Relaxed point defects in NbVO5 (Pnma)

Each is one defect in a periodic cell, named by the atoms that it adds and removes. Nearby atoms may have rearranged, and its site needn't be the most stable one. Unless it was free, the lattice is the bulk crystal's, which may come from another functional.

O in place of one Nb atom (Nb15O81V16, charge -1), loosely relaxed in r2SCAN:
112
Lattice="0 11.1146 6.9835 0 11.1146 -6.9835 -11.9013 0 6.9835" pbc="T T T"
O -1.387 12.489 -4.717
O -3.707 12.534 -3.338
V -1.934 12.39 -3.206
O -1.585 16.386 -2.575
O -1.526 10.858 -2.512
O -1.345 8.134 -2.282
O -1.287 13.688 -2.21
Nb -0.854 4.258 -1.31
O -5.01 9.588 -1.29
O -7.219 11.315 -1.283
O -5.035 15.391 -1.28
Nb -0.62 9.724 -1.116
Nb -0.63 15.17 -1.109
O -0.027 5.559 -0.171
O -2.444 9.67 -0.179
V -7.813 12.606 -0.246
O -2.445 15.212 -0.187
O -0.203 16.886 -0.176
O -0.088 11.268 -0.095
O -9.385 12.387 -0.056
O -2.339 4.087 -0.05
O -0.003 8.391 0.146
V -4.108 9.759 0.189
V -4.101 15.407 0.19
V -4.055 4.224 0.311
O -4.46 11.283 0.874
O -4.383 5.741 0.985
O -4.326 16.885 0.978
O -4.621 14.108 1.18
O -4.587 19.684 1.224
O -6.939 7.05 1.3
O -4.546 8.512 1.262
O -6.967 12.52 1.313
O -4.507 2.988 1.394
O -1.008 6.816 2.196
O -0.994 18.158 2.173
O -10.528 10.655 2.268
Nb -5.305 12.54 2.284
Nb -5.319 6.964 2.424
O -0.808 12.474 2.356
Nb -5.3 18.146 2.389
Nb -5.25 1.432 2.503
O -10.293 7.976 2.516
O -10.169 13.81 2.687
O -3.454 12.526 3.173
O -5.893 5.381 3.297
V -10.022 9.517 3.268
O -5.733 10.945 3.319
V -9.963 15.254 3.336
O -3.517 18.306 3.325
O -3.519 6.911 3.359
O -5.643 16.515 3.391
O -6.22 2.621 3.642
O -8.277 9.744 3.639
V -1.865 18.092 3.62
O -6.141 19.252 3.616
O -8.459 4.379 3.654
V -1.862 6.731 3.655
O -5.948 8.167 3.738
V -1.852 12.385 3.717
O -5.954 13.724 3.656
O -8.232 15.463 3.693
O -1.638 16.49 4.387
O -1.621 10.906 4.537
Nb -6.701 4.202 4.639
Nb -6.612 9.822 4.553
Nb -6.535 15.311 4.567
Nb -6.659 20.906 4.626
O -11.017 3.986 4.765
O -1.331 8.034 4.769
O -10.916 9.643 4.801
O -1.496 13.695 4.783
O -10.903 15.347 4.83
O -7.366 5.868 5.672
O -7.26 11.362 5.706
Nb -0.76 9.482 5.797
O -4.915 9.848 5.786
O -4.916 15.19 5.834
O -7.126 16.895 5.815
O -7.552 3.069 6.016
O -7.47 14.126 6.009
O -7.578 19.621 6.012
O -7.402 8.604 6.102
O -0.263 11.912 6.511
V -7.743 12.628 6.746
V -7.778 7.101 6.755
V -7.77 18.127 6.769
O -2.325 9.75 6.917
O -9.477 7.025 7.129
O -9.445 12.472 7.104
O -9.468 17.844 7.085
O -11.692 19.679 7.122
V -4.059 9.881 7.246
O -11.77 14.081 7.234
O -11.78 2.756 7.344
O -11.738 1.49 7.491
O -4.335 11.349 8.047
Nb -11.171 17.989 8.035
Nb -11.183 6.851 8.068
Nb -11.13 12.469 8.093
O -6.897 6.867 8.224
O -6.855 12.543 8.191
O -10.489 5.385 9.2
O -10.429 10.898 9.204
O -10.726 16.377 9.232
O -10.191 13.662 9.516
O -10.511 8.151 9.569
V -10.103 9.636 10.289
O -5.927 10.895 10.253
V -10.097 15.173 10.27
O -8.437 9.672 10.673
O -11.016 9.892 11.752

O in place of one Nb atom (Nb15O81V16, charge -3), loosely relaxed in r2SCAN:
112
Lattice="0 11.1146 6.9835 0 11.1146 -6.9835 -11.9013 0 6.9835" pbc="T T T"
O -1.449 12.498 -4.586
O -3.797 12.565 -3.315
V -2.04 12.421 -3.11
O -1.642 10.874 -2.382
O -1.649 16.534 -2.423
O -1.482 8.09 -2.189
O -1.443 13.768 -2.146
O -4.834 9.616 -1.36
O -4.906 15.296 -1.365
O -6.979 11.34 -1.251
Nb -0.687 4.045 -1.124
Nb -0.691 9.689 -1.11
Nb -0.697 15.228 -1.07
O -7.412 8.553 -0.883
O -9.283 12.325 -0.289
V -7.716 12.597 -0.274
O -2.414 4.083 -0.098
O -0.035 5.512 -0.08
O -0.048 11.207 -0.078
O -0.186 16.909 -0.123
O -2.411 9.675 0.01
O -2.445 15.249 -0.02
V -4.104 9.792 0.199
V -4.14 15.388 0.177
V -4.082 4.25 0.259
O -4.523 11.311 0.844
O -4.487 16.893 0.878
O -4.347 5.761 0.988
O -4.661 8.542 1.219
O -4.735 14.115 1.156
O -4.586 2.972 1.309
O -6.924 6.912 1.293
O -4.588 19.686 1.292
O -7.044 12.498 1.37
O -0.868 6.901 2.345
O -10.553 10.713 2.284
Nb -5.355 12.543 2.312
O -0.793 12.469 2.309
O -0.876 18.084 2.323
Nb -5.278 1.45 2.437
Nb -5.256 6.972 2.424
Nb -5.273 18.114 2.396
O -10.25 8.036 2.508
O -10.351 13.799 2.635
O -3.479 12.578 3.09
O -5.781 5.388 3.332
O -3.482 7.082 3.316
V -10.047 9.571 3.277
O -5.722 10.924 3.326
V -10.05 15.206 3.329
O -5.786 16.468 3.31
O -3.49 18.043 3.272
O -6.262 2.623 3.589
V -1.879 12.387 3.65
O -8.397 4.409 3.684
O -6.03 8.162 3.694
O -8.318 9.821 3.663
O -5.974 13.7 3.701
O -8.317 15.291 3.721
V -1.833 17.931 3.737
O -6.051 19.216 3.686
V -1.826 6.902 3.774
O -1.708 10.88 4.418
O -1.569 16.422 4.514
O -11.012 4.103 4.627
Nb -6.655 4.204 4.624
Nb -6.63 9.797 4.555
Nb -6.605 15.314 4.572
Nb -6.551 20.908 4.619
O -1.502 13.65 4.73
O -1.363 8.179 4.817
O -11.007 9.625 4.773
O -11.001 15.346 4.812
O -7.22 5.849 5.743
O -7.235 11.386 5.687
O -7.23 16.919 5.736
O -4.98 9.772 5.796
O -4.948 15.297 5.776
Nb -0.694 9.784 5.891
O -7.425 3.086 6.052
O -7.485 8.6 6.063
O -7.43 14.144 6.09
O -0.229 11.55 6.531
V -7.756 12.616 6.744
V -7.777 7.088 6.767
V -7.756 18.158 6.775
O -2.417 9.697 6.893
O -11.842 2.657 6.979
O -9.465 12.469 7.003
O -9.471 18.023 7.048
O -9.472 6.904 7.058
O -11.892 8.352 7.12
V -4.095 9.854 7.249
O -11.785 14.066 7.196
O -11.755 19.749 7.159
O -11.694 1.37 7.481
O -4.35 11.361 8.01
Nb -11.19 18.081 8.035
Nb -11.181 6.86 8.087
Nb -11.128 12.466 8.071
O -6.946 12.462 8.23
O -6.947 6.993 8.271
O -10.533 16.44 9.127
O -10.44 5.4 9.235
O -10.335 10.961 9.218
O -10.277 8.183 9.42
O -10.148 13.709 9.431
V -10.005 9.641 10.248
O -5.894 10.869 10.206
V -10.031 15.223 10.195
O -8.366 9.707 10.772
O -11.016 9.732 11.63

O in place of one Nb atom (Nb15O81V16, charge -5), loosely relaxed in r2SCAN:
112
Lattice="0 11.1146 6.9835 0 11.1146 -6.9835 -11.9013 0 6.9835" pbc="T T T"
O -1.432 12.235 -4.668
O -3.73 12.533 -3.295
V -1.961 12.282 -3.162
O -1.649 10.745 -2.418
O -1.734 16.387 -2.446
O -1.247 13.635 -2.264
O -1.4 7.983 -2.096
O -4.927 9.669 -1.351
O -7.12 11.363 -1.327
O -4.974 15.35 -1.332
Nb -0.752 4.046 -1.173
Nb -0.673 15.173 -1.179
Nb -0.662 9.609 -1.066
O -7.478 8.561 -0.931
O -0.078 5.753 -0.3
O -9.392 12.364 -0.26
V -7.818 12.611 -0.308
O -0.085 11.248 -0.172
O -0.205 16.809 -0.152
O -2.457 4.244 -0.081
O -2.458 15.095 -0.125
O -2.458 9.653 -0.029
V -4.145 9.816 0.188
V -4.121 15.374 0.166
V -4.114 4.266 0.295
O -4.551 5.799 0.883
O -4.52 11.339 0.872
O -4.352 16.881 0.921
O -4.712 8.578 1.212
O -4.762 14.125 1.161
O -4.727 19.704 1.209
O -7.071 12.452 1.299
O -7.036 7.105 1.403
O -4.455 3.036 1.463
O -0.823 6.707 2.295
O -10.489 10.605 2.283
O -0.908 12.446 2.273
Nb -5.425 12.57 2.3
O -0.826 18.08 2.313
Nb -5.296 6.994 2.433
Nb -5.24 18.131 2.393
Nb -5.204 1.455 2.466
O -10.19 7.922 2.483
O -9.591 13.801 2.991
O -3.497 6.997 3.18
O -3.585 12.607 3.181
O -3.462 18.263 3.215
O -5.841 5.395 3.299
V -10.03 9.443 3.281
O -5.816 10.967 3.326
V -9.844 15.338 3.362
O -5.58 16.493 3.423
O -6.216 2.6 3.642
O -8.41 4.334 3.632
O -6.187 13.785 3.595
O -6.094 19.228 3.643
V -1.844 6.764 3.702
O -8.314 9.705 3.741
V -1.951 12.358 3.657
V -1.822 17.949 3.707
O -5.954 8.185 3.776
O -8.255 15.931 3.864
O -1.779 10.829 4.396
O -1.706 16.407 4.374
O -11.04 4.121 4.601
Nb -6.71 4.196 4.599
Nb -6.623 9.806 4.604
Nb -6.556 15.39 4.616
Nb -6.64 20.919 4.575
O -1.414 8.006 4.692
O -10.983 15.424 4.724
O -11.01 9.527 4.767
O -1.517 13.584 4.752
O -7.269 5.876 5.675
O -7.269 11.4 5.71
O -4.922 9.923 5.76
O -4.979 15.044 5.832
Nb -0.693 9.883 5.919
O -6.977 16.941 5.95
O -7.512 3.11 6.041
O -7.615 14.171 5.954
O -7.34 8.613 6.177
O -0.23 11.375 6.652
V -7.775 12.668 6.736
V -7.741 7.076 6.785
V -7.746 18.182 6.821
O -2.445 9.58 6.92
O -9.435 6.994 7.036
O -9.447 17.897 6.988
O -11.878 3.061 7.146
O -9.436 12.417 7.141
O -11.752 14.029 7.148
O -11.731 19.625 7.113
V -4.091 9.874 7.245
O -11.839 8.467 7.266
Nb -11.194 6.76 8.022
Nb -11.208 18.049 7.961
O -4.279 11.381 8.051
Nb -11.202 12.438 8.068
O -6.821 12.645 8.145
O -11.378 2.526 8.195
O -6.916 6.801 8.279
O -10.361 5.217 8.993
O -10.508 10.807 9.143
O -10.549 16.319 9.064
O -10.264 8.042 9.505
O -10.247 13.593 9.502
V -10.074 9.555 10.22
O -5.918 10.892 10.182
V -10.077 15.155 10.175
O -8.403 9.736 10.69
O -11.042 9.677 11.619

O in place of one Nb atom (Nb15O81V16, charge -2, atomic moments summing to 0.9 μB), loosely relaxed in r2SCAN:
112
Lattice="0 11.1146 6.9835 0 11.1146 -6.9835 -11.9013 0 6.9835" pbc="T T T"
O -1.353 12.445 -4.608
O -3.738 12.585 -3.376
V -1.982 12.406 -3.143
O -1.643 16.476 -2.478
O -1.631 10.865 -2.39
O -1.453 8.102 -2.211
O -1.363 13.742 -2.17
O -4.884 9.611 -1.332
O -7.051 11.35 -1.275
O -4.957 15.305 -1.332
Nb -0.769 4.098 -1.19
Nb -0.674 9.695 -1.104
Nb -0.668 15.203 -1.075
O -7.454 8.558 -0.894
V -7.754 12.599 -0.258
O -9.318 12.303 -0.178
O -2.392 4.069 -0.071
O -0.019 5.485 -0.097
O -0.062 11.217 -0.067
O -2.445 15.234 -0.073
O -0.206 16.927 -0.148
O -2.424 9.654 -0.023
O -0.002 8.335 0.134
V -4.109 9.778 0.212
V -4.128 15.399 0.187
V -4.084 4.256 0.286
O -4.499 11.311 0.854
O -4.437 16.906 0.894
O -4.347 5.773 0.993
O -4.7 14.13 1.186
O -4.595 3.009 1.344
O -6.934 6.93 1.292
O -4.651 8.542 1.251
O -4.564 19.712 1.294
O -7.01 12.506 1.355
O -0.919 6.87 2.305
O -10.558 10.688 2.278
Nb -5.332 12.543 2.303
O -0.78 12.494 2.336
O -0.904 18.11 2.29
Nb -5.299 6.965 2.435
Nb -5.281 18.134 2.395
Nb -5.282 1.454 2.469
O -10.256 8.02 2.513
O -10.302 13.787 2.694
O -3.46 12.558 3.106
O -5.819 5.37 3.322
O -3.499 7.031 3.336
V -10.042 9.556 3.277
O -5.711 10.924 3.323
V -10.023 15.218 3.346
O -5.738 16.48 3.316
O -3.492 18.109 3.289
O -6.264 2.606 3.631
O -8.424 4.407 3.68
V -1.848 6.834 3.734
O -6.02 8.154 3.719
O -8.304 9.816 3.651
V -1.867 12.374 3.672
O -5.959 13.7 3.7
O -8.283 15.344 3.703
V -1.84 17.977 3.707
O -6.072 19.224 3.678
O -1.686 10.858 4.409
O -1.58 16.435 4.495
Nb -6.677 4.202 4.648
Nb -6.629 9.817 4.551
Nb -6.578 15.313 4.56
Nb -6.573 20.913 4.628
O -11.028 4.038 4.656
O -1.352 8.121 4.831
O -10.989 9.631 4.785
O -1.529 13.658 4.768
O -10.958 15.368 4.84
O -7.245 5.866 5.726
O -7.23 11.392 5.686
O -7.2 16.934 5.736
O -4.962 9.78 5.806
O -4.943 15.288 5.802
Nb -0.725 9.631 5.854
O -7.507 3.09 6.048
O -7.482 8.614 6.068
O -7.449 14.152 6.062
O -0.295 11.775 6.266
V -7.752 12.631 6.739
V -7.776 7.104 6.762
V -7.759 18.156 6.764
O -2.367 9.771 6.904
O -9.458 12.464 7.031
O -9.476 17.974 7.045
O -11.768 2.676 7.121
O -9.472 6.927 7.083
O -11.771 14.077 7.218
O -11.729 19.751 7.167
O -11.764 1.353 7.333
V -4.083 9.884 7.255
O -4.365 11.381 8
Nb -11.17 18.035 8.041
Nb -11.177 6.836 8.076
Nb -11.124 12.461 8.083
O -6.92 12.5 8.214
O -6.925 6.991 8.256
O -10.596 16.41 9.145
O -10.466 5.381 9.229
O -10.357 10.943 9.224
O -10.351 8.172 9.466
O -10.129 13.688 9.45
O -5.885 10.876 10.218
V -10.048 15.197 10.215
V -10.025 9.635 10.262
O -8.376 9.692 10.738
O -11.006 9.777 11.68

O in place of one Nb atom (Nb15O81V16, charge -4, atomic moments summing to 0.8 μB), loosely relaxed in r2SCAN:
112
Lattice="0 11.1146 6.9835 0 11.1146 -6.9835 -11.9013 0 6.9835" pbc="T T T"
O -1.424 12.194 -4.66
O -3.735 12.544 -3.319
V -1.972 12.289 -3.162
O -1.712 16.389 -2.459
O -1.676 10.761 -2.381
O -1.243 13.637 -2.285
O -1.361 7.994 -2.154
O -4.954 9.716 -1.335
O -7.231 11.349 -1.338
O -4.959 15.349 -1.333
Nb -0.751 4.151 -1.202
Nb -0.67 15.188 -1.19
Nb -0.66 9.644 -1.068
O -7.48 8.551 -0.936
O -0.051 5.727 -0.329
V -7.827 12.628 -0.282
O -0.179 16.795 -0.156
O -2.437 4.236 -0.088
O -0.112 11.232 -0.111
O -9.406 12.473 -0.134
O -2.441 15.105 -0.131
O -2.463 9.59 -0.05
V -4.138 9.81 0.194
V -4.103 15.379 0.172
V -4.108 4.264 0.29
O -4.534 5.795 0.881
O -4.446 11.338 0.901
O -4.338 16.88 0.929
O -4.722 8.575 1.209
O -4.727 14.125 1.165
O -4.692 19.7 1.222
O -7.014 12.445 1.29
O -4.466 3.038 1.443
O -7.03 7.08 1.386
O -0.848 6.708 2.261
O -10.521 10.596 2.267
O -0.872 12.507 2.323
Nb -5.381 12.563 2.304
O -0.853 18.02 2.299
Nb -5.218 1.437 2.448
Nb -5.302 6.988 2.432
Nb -5.254 18.14 2.395
O -10.226 7.918 2.508
O -9.664 13.785 2.909
O -3.503 6.998 3.193
O -3.541 12.646 3.208
O -3.458 18.266 3.238
O -5.839 5.387 3.293
V -10.042 9.458 3.277
O -5.77 10.96 3.327
V -9.855 15.316 3.34
O -5.58 16.496 3.411
O -6.219 2.604 3.624
O -6.156 13.771 3.599
O -8.41 4.34 3.662
V -1.846 6.77 3.69
O -8.314 9.73 3.69
V -1.918 12.399 3.699
V -1.829 17.95 3.7
O -6.083 19.239 3.652
O -5.971 8.178 3.761
O -8.247 15.877 3.805
O -1.747 10.862 4.409
O -1.73 16.391 4.428
O -11.058 4.112 4.598
Nb -6.675 4.185 4.605
Nb -6.634 9.81 4.579
Nb -6.551 15.378 4.598
Nb -6.655 20.926 4.594
O -1.393 8.012 4.667
O -10.96 15.399 4.724
O -11.003 9.582 4.777
O -1.487 13.612 4.827
O -7.251 5.876 5.676
O -7.285 11.4 5.68
O -4.948 9.896 5.769
O -4.974 15.066 5.826
Nb -0.681 9.887 5.926
O -7.612 14.165 5.941
O -7.01 16.927 5.92
O -7.486 3.109 6.053
O -7.385 8.615 6.139
O -0.193 11.359 6.675
V -7.783 12.662 6.716
V -7.741 7.077 6.768
V -7.748 18.17 6.811
O -2.444 9.591 6.889
O -9.431 6.953 7.05
O -9.452 17.904 6.998
O -9.446 12.412 7.128
O -11.754 14.019 7.143
O -11.748 19.613 7.124
O -11.884 3.03 7.175
O -11.844 8.436 7.236
V -4.091 9.868 7.236
O -4.285 11.377 8.041
Nb -11.198 18.052 7.966
Nb -11.176 6.798 8.056
Nb -11.19 12.465 8.079
O -6.825 12.627 8.125
O -11.609 2.532 8.309
O -6.902 6.839 8.268
O -10.427 5.192 8.991
O -10.533 16.308 9.072
O -10.506 10.803 9.166
O -10.289 8.016 9.487
O -10.198 13.591 9.499
V -10.075 9.545 10.219
O -5.934 10.902 10.193
V -10.053 15.154 10.178
O -8.406 9.697 10.661
O -11.022 9.661 11.63

O in place of one V atom (Nb16O81V15, charge -1), loosely relaxed in r2SCAN:
112
Lattice="0 11.1146 6.9835 0 11.1146 -6.9835 -11.9013 0 6.9835" pbc="T T T"
O -1.031 12.435 -4.78
O -3.467 12.692 -3.486
O -5.685 10.957 -3.443
V -1.869 12.406 -3.232
O -1.662 10.858 -2.486
O -1.555 16.421 -2.533
O -1.339 8.075 -2.205
O -1.229 13.651 -2.217
O -5.025 15.371 -1.172
Nb -0.703 4.078 -1.116
O -5.068 9.538 -1.119
O -7.333 11.284 -1.132
Nb -0.746 9.788 -1.041
Nb -0.637 15.151 -1.05
O -0.125 5.697 -0.17
O -0.146 16.867 -0.169
O -2.464 4.007 -0.128
O -2.476 9.558 -0.093
O -0.244 11.284 -0.078
V -7.823 12.604 -0.136
O -2.409 15.199 -0.15
V -4.134 4.212 0.195
V -4.141 9.764 0.303
O -9.48 12.449 0.252
V -4.075 15.401 0.261
O -4.344 5.779 0.902
O -4.424 11.333 0.919
O -4.302 16.9 1.019
Nb -11.309 12.443 1.129
O -4.556 19.735 1.142
O -6.863 6.951 1.229
O -4.686 3.023 1.262
O -6.916 12.574 1.301
O -4.569 14.12 1.275
O -4.594 8.589 1.434
O -10.599 10.873 2.245
Nb -5.448 1.422 2.333
Nb -5.196 6.825 2.345
O -0.872 6.901 2.282
O -0.94 12.63 2.271
O -0.945 17.973 2.306
Nb -5.198 18.283 2.324
Nb -5.195 12.527 2.411
O -10.389 8.13 2.582
O -10.452 13.672 2.59
O -5.839 5.369 3.337
O -3.498 6.919 3.322
V -10.115 9.628 3.301
O -5.869 10.94 3.299
O -3.496 12.458 3.322
V -10.073 15.179 3.265
O -5.844 16.603 3.271
O -3.534 18.221 3.35
O -8.4 9.785 3.635
O -8.349 15.228 3.623
O -6.059 19.353 3.587
O -6.092 2.656 3.749
O -8.405 4.326 3.728
V -1.808 6.793 3.729
O -6.013 8.104 3.718
V -1.771 12.392 3.67
O -5.949 13.77 3.67
V -1.858 17.958 3.771
O -1.39 10.845 4.315
Nb -6.599 15.421 4.423
Nb -6.654 9.625 4.47
O -1.685 16.446 4.532
Nb -6.626 20.931 4.644
O -11.028 4.132 4.673
Nb -6.663 4.163 4.667
O -10.92 15.373 4.741
O -1.367 8.058 4.784
O -10.994 9.75 4.766
O -1.376 13.638 4.799
O -7.523 12.046 4.949
O -7.277 5.919 5.697
O -5.046 15.267 5.733
Nb -0.668 9.683 5.818
O -5.246 10.111 5.831
O -7.399 16.671 5.818
O -7.55 19.474 5.921
O -7.566 8.702 6.038
O -7.564 3.009 6.078
O -7.464 12.595 6.092
O -7.405 13.876 6.124
O -2.53 9.784 6.602
V -7.787 7.136 6.74
O -0.116 11.276 6.777
V -7.819 18.054 6.771
O -9.55 12.219 6.977
O -9.453 6.889 7.103
V -4.14 9.982 7.149
O -11.772 2.945 7.156
O -11.781 8.497 7.152
O -11.684 14.084 7.169
O -9.493 18.024 7.194
O -11.893 19.644 7.209
Nb -11.221 6.917 8.019
Nb -10.925 12.419 8.037
O -4.235 11.387 8.078
Nb -11.284 18.027 8.062
O -6.86 7.025 8.184
O -6.956 12.307 8.498
O -10.468 5.31 9.18
O -10.532 16.433 9.19
O -10.584 10.853 9.303
O -10.235 8.099 9.488
O -10.18 13.675 9.478
V -10.044 15.197 10.231
V -10.014 9.576 10.271
O -8.343 9.835 10.638
O -10.891 9.56 11.77

O in place of one V atom (Nb16O81V15, charge -3), loosely relaxed in r2SCAN:
112
Lattice="0 11.1146 6.9835 0 11.1146 -6.9835 -11.9013 0 6.9835" pbc="T T T"
O -0.969 12.49 -4.796
O -3.448 12.6 -3.563
V -1.845 12.394 -3.285
O -1.59 10.848 -2.555
O -1.541 16.443 -2.537
O -1.275 8.081 -2.253
O -1.281 13.658 -2.227
O -7.301 11.402 -1.257
O -5.017 9.76 -1.159
O -4.949 15.333 -1.203
Nb -0.71 4.108 -1.132
Nb -0.705 9.751 -1.103
Nb -0.638 15.181 -1.138
O -7.545 8.677 -0.855
O -2.421 4.114 -0.203
O -0.1 5.721 -0.236
O -0.163 11.283 -0.155
V -7.775 12.623 -0.194
O -0.095 16.825 -0.193
O -2.429 9.646 -0.134
O -2.351 15.178 -0.12
O -9.455 12.441 0.171
V -4.038 15.399 0.249
V -4.103 4.334 0.264
V -4.102 9.836 0.294
O -4.304 5.815 1.041
O -4.274 16.91 0.979
O -4.379 11.31 1.059
Nb -11.229 12.464 1.092
O -6.843 6.958 1.24
O -4.553 3.072 1.311
O -4.56 8.567 1.331
O -6.859 12.542 1.272
O -4.571 14.158 1.285
O -4.522 19.727 1.26
O -0.986 6.908 2.195
O -10.577 10.876 2.193
O -0.833 12.489 2.205
O -0.971 18.018 2.19
Nb -5.295 7.048 2.496
Nb -5.282 12.649 2.494
O -10.335 13.671 2.513
Nb -5.267 17.996 2.482
O -10.439 8.103 2.554
V -10.093 9.613 3.246
V -10.045 15.198 3.221
O -3.469 12.579 3.293
O -5.792 16.519 3.323
O -5.827 5.421 3.379
O -3.516 7.028 3.421
O -3.482 18.178 3.384
O -5.805 22.084 3.367
O -8.4 9.684 3.497
O -5.924 11.071 3.478
O -8.372 15.415 3.508
V -1.775 12.392 3.632
O -6.043 2.628 3.712
O -8.362 4.274 3.683
V -1.825 6.83 3.696
O -6.1 8.223 3.698
O -6.042 13.783 3.734
V -1.812 17.965 3.698
O -6.033 19.302 3.715
O -1.533 10.884 4.362
O -1.559 16.431 4.404
Nb -6.581 4.15 4.602
Nb -6.567 20.908 4.565
O -10.955 4.108 4.663
O -1.28 8.093 4.694
O -10.931 9.754 4.738
Nb -6.76 9.859 4.664
O -1.319 13.636 4.713
O -10.904 15.311 4.715
Nb -6.868 15.244 4.878
O -7.324 17.105 5.619
O -7.745 11.232 5.733
O -7.276 5.785 5.786
O -5.133 9.797 5.815
O -5.08 15.394 5.849
Nb -0.679 9.687 5.864
O -7.607 8.531 5.997
O -7.517 3.033 6.075
O -7.76 14.352 6.075
O -2.433 9.659 6.711
O -8.709 10.964 6.727
V -7.778 7.035 6.789
O -0.111 11.292 6.766
V -7.777 18.259 6.776
O -9.449 12.147 6.912
O -11.759 2.95 7.108
O -11.764 8.504 7.121
O -11.604 14.047 7.085
O -11.777 19.621 7.113
O -9.463 6.832 7.175
V -4.109 9.84 7.208
O -9.459 18.053 7.164
Nb -11.23 6.912 8.021
O -4.31 11.352 7.975
Nb -11.034 12.46 8.027
Nb -11.222 17.997 8.046
O -6.848 7.028 8.23
O -6.942 12.538 8.299
O -10.615 5.314 9.183
O -10.448 10.871 9.153
Nb -5.44 12.565 9.167
O -10.51 16.442 9.188
O -10.192 13.669 9.438
O -10.336 8.102 9.51
V -10.019 9.606 10.23
V -10.007 15.182 10.223
O -8.358 9.745 10.643
O -10.934 9.737 11.675

O in place of one V atom (Nb16O81V15, charge -5), loosely relaxed in r2SCAN:
112
Lattice="0 11.1146 6.9835 0 11.1146 -6.9835 -11.9013 0 6.9835" pbc="T T T"
O -1.018 12.568 -4.834
O -3.492 12.517 -3.612
V -1.858 7.1 -3.28
V -1.877 12.641 -3.309
O -6.012 11.33 -3.229
O -1.559 8.587 -2.545
O -1.547 14.158 -2.546
O -1.348 11.343 -2.292
O -1.335 16.933 -2.256
O -1.42 5.821 -2.219
O -5.033 9.715 -1.165
O -4.999 15.31 -1.167
Nb -0.741 4.245 -1.133
Nb -0.682 9.874 -1.077
Nb -0.673 15.272 -1.096
O -7.565 10.919 -0.939
O -0.083 2.651 -0.224
O -0.151 8.214 -0.165
O -2.444 9.854 -0.152
V -7.788 12.419 -0.193
O -0.118 19.36 -0.159
O -2.434 4.19 -0.13
O -0.102 13.797 -0.145
O -2.408 15.384 -0.142
O -11.73 10.999 0.101
V -4.136 4.127 0.228
O -9.456 12.607 0.216
V -4.104 9.646 0.28
V -4.072 15.187 0.28
O -4.355 19.324 0.933
O -4.297 8.107 0.972
O -4.329 13.674 0.984
Nb -11.255 12.594 1.088
O -6.852 6.928 1.214
O -4.547 5.358 1.316
O -4.605 10.859 1.347
O -6.865 12.487 1.256
O -4.507 16.444 1.335
O -0.933 7.005 2.244
O -0.998 12.611 2.221
O -10.593 14.149 2.234
O -0.938 18.088 2.243
O -10.558 8.589 2.263
Nb -5.261 6.973 2.441
Nb -5.348 17.971 2.438
O -10.298 5.812 2.493
O -10.438 11.366 2.542
Nb -5.294 12.508 2.516
V -10.036 4.329 3.266
O -5.789 8.587 3.251
V -10.075 9.871 3.273
O -5.774 14.14 3.297
V -10.054 15.416 3.251
O -3.513 18.092 3.33
O -5.817 19.682 3.317
O -5.849 3.03 3.39
O -3.508 6.901 3.368
O -3.524 12.425 3.374
O -8.382 9.787 3.531
V -1.819 12.648 3.649
O -8.391 15.229 3.581
O -8.385 4.196 3.709
O -6.058 5.784 3.691
V -1.818 7.068 3.704
O -6.095 16.923 3.67
O -6.151 11.405 3.785
O -1.582 14.168 4.421
O -1.572 8.583 4.463
Nb -6.679 9.685 4.63
Nb -6.576 20.869 4.552
Nb -6.619 4.184 4.654
O -10.988 4.262 4.7
O -1.265 11.366 4.681
O -10.92 15.359 4.733
O -10.916 9.759 4.772
Nb -6.749 15.054 4.777
O -7.194 7.81 5.264
O -4.951 9.726 5.68
O -7.151 13.629 5.681
O -7.302 19.23 5.718
O -7.322 2.58 5.762
Nb -0.722 9.847 5.846
O -4.995 15.46 5.757
O -7.627 16.47 6.02
O -7.508 5.416 6.064
O -7.612 9.962 6.286
V -7.779 7.032 6.686
V -7.792 17.993 6.749
O -2.401 9.893 6.828
O -9.525 12.55 6.913
O -9.53 6.94 7.014
O -11.852 5.413 7.139
O -11.768 16.58 7.098
O -7.983 9.033 7.237
V -4.12 9.692 7.188
O -11.821 10.994 7.152
O -9.462 18.225 7.151
O -4.511 13.732 7.887
Nb -11.177 7.016 8
Nb -10.881 12.577 7.983
Nb -11.235 18.148 8.034
O -6.842 6.899 8.164
O -4.658 10.955 8.201
O -7.119 12.502 8.472
O -10.49 8.542 9.186
Nb -5.552 12.531 9.207
O -10.439 14.151 9.215
O -10.327 5.798 9.474
O -10.313 11.327 9.508
V -10.028 9.812 10.23
O -8.368 9.682 10.647
O -10.938 9.703 11.679
